Relaxed crystal structures

Pd16Se7 (I-43m), relaxed in r2SCAN:
{"group": "I-43m", "cell": {"a": 9.256}, "sites": [["Pd", "24g", 0.3274, 0.3274, 0.0792], ["Pd", "8c", 0.3754, 0.3754, 0.3754], ["Se", "8c", 0.1496, 0.1496, 0.1496], ["Se", "6b", 0, 0.5, 0.5]]}

La3Pd3Se4 (I-43d), relaxed in r2SCAN:
{"group": "I-43d", "cell": {"a": 9.69}, "sites": [["La", "12a", 0.375, 0, 0.25], ["Pd", "12b", 0.875, 0, 0.25], ["Se", "16c", 0.0813, 0.0813, 0.0813]]}

La4Pd3 (I-43d), relaxed in r2SCAN:
{"group": "I-43d", "cell": {"a": 9.196}, "sites": [["Pd", "12a", 0.375, 0, 0.25], ["La", "16c", 0.0556, 0.0556, 0.0556]]}

LaPd (Pm-3m), relaxed in r2SCAN:
{"group": "Pm-3m", "cell": {"a": 3.669}, "sites": [["La", "1a", 0, 0, 0], ["Pd", "1b", 0.5, 0.5, 0.5]]}
